Relaxed surfaces of BaAs4Ta16Re6 (P4/mmm)

Miller indices refer to the conventional cell with roughly a = 4.6 Å, c = 23.4 Å. A slab's termination, or an adsorbate's site, needn't be the most stable one. Unless it was free, the lattice is the bulk crystal's, which may come from another functional.

A (001) slab (8 As, 2 Ba, 12 Re and 32 Ta atoms), relaxed in r2SCAN+rVV10:
54
Lattice="6.4989 0 0 0 6.4989 0 0 0 39.2386" pbc="T T F"
Ba 0 0 8.132
As 1.621 1.621 10.284
As 4.877 1.621 10.284
As 1.621 4.877 10.284
As 4.877 4.877 10.284
Ta 3.249 0 11.532
Ta 0 3.249 11.532
Ta 3.249 3.249 11.525
Ta 0 0 11.645
Ta 1.634 1.634 13.247
Ta 4.865 1.634 13.247
Ta 1.634 4.865 13.247
Ta 4.865 4.865 13.247
Re 0 0 14.795
Re 3.249 0 14.789
Re 0 3.249 14.789
Re 3.249 3.249 14.797
Ta 1.624 1.624 16.347
Ta 4.875 1.624 16.347
Ta 1.624 4.875 16.347
Ta 4.875 4.875 16.347
Ta 0 0 18.069
Ta 3.249 0 18.068
Ta 0 3.249 18.068
Ta 3.249 3.249 18.069
Re 1.625 1.625 19.619
Re 4.874 1.625 19.619
Re 1.625 4.874 19.619
Re 4.874 4.874 19.619
Ta 0 0 21.17
Ta 3.249 0 21.171
Ta 0 3.249 21.171
Ta 3.249 3.249 21.169
Ta 1.625 1.625 22.892
Ta 4.873 1.625 22.892
Ta 1.625 4.873 22.892
Ta 4.873 4.873 22.892
Re 0 0 24.442
Re 3.249 0 24.45
Re 0 3.249 24.45
Re 3.249 3.249 24.443
Ta 1.616 1.616 25.992
Ta 4.883 1.616 25.992
Ta 1.616 4.883 25.992
Ta 4.883 4.883 25.992
Ta 3.249 3.249 27.594
Ta 0 0 27.713
Ta 3.249 0 27.707
Ta 0 3.249 27.707
As 1.628 1.628 28.955
As 4.871 1.628 28.955
As 1.628 4.871 28.955
As 4.871 4.871 28.955
Ba 3.249 3.249 31.107

A (001) slab with Ba beyond the crystal's formula (4 As, 2 Ba, 6 Re and 16 Ta atoms), relaxed in r2SCAN+rVV10:
28
Lattice="4.5954 0 0 0 4.5954 0 0 0 39.2386" pbc="T T F"
Ba 0 0 8.022
As 2.298 0 10.262
As 0 2.298 10.262
Ta 2.298 2.298 11.525
Ta 0 0 11.597
Ta 2.298 0 13.25
Ta 0 2.298 13.25
Re 0 0 14.801
Re 2.298 2.298 14.79
Ta 2.298 0 16.349
Ta 0 2.298 16.349
Ta 0 0 18.07
Ta 2.298 2.298 18.067
Re 2.298 0 19.619
Re 0 2.298 19.619
Ta 0 0 21.169
Ta 2.298 2.298 21.171
Ta 2.298 0 22.89
Ta 0 2.298 22.89
Re 0 0 24.437
Re 2.298 2.298 24.448
Ta 2.298 0 25.989
Ta 0 2.298 25.989
Ta 0 0 27.641
Ta 2.298 2.298 27.713
As 2.298 0 28.977
As 0 2.298 28.977
Ba 0 0 31.216
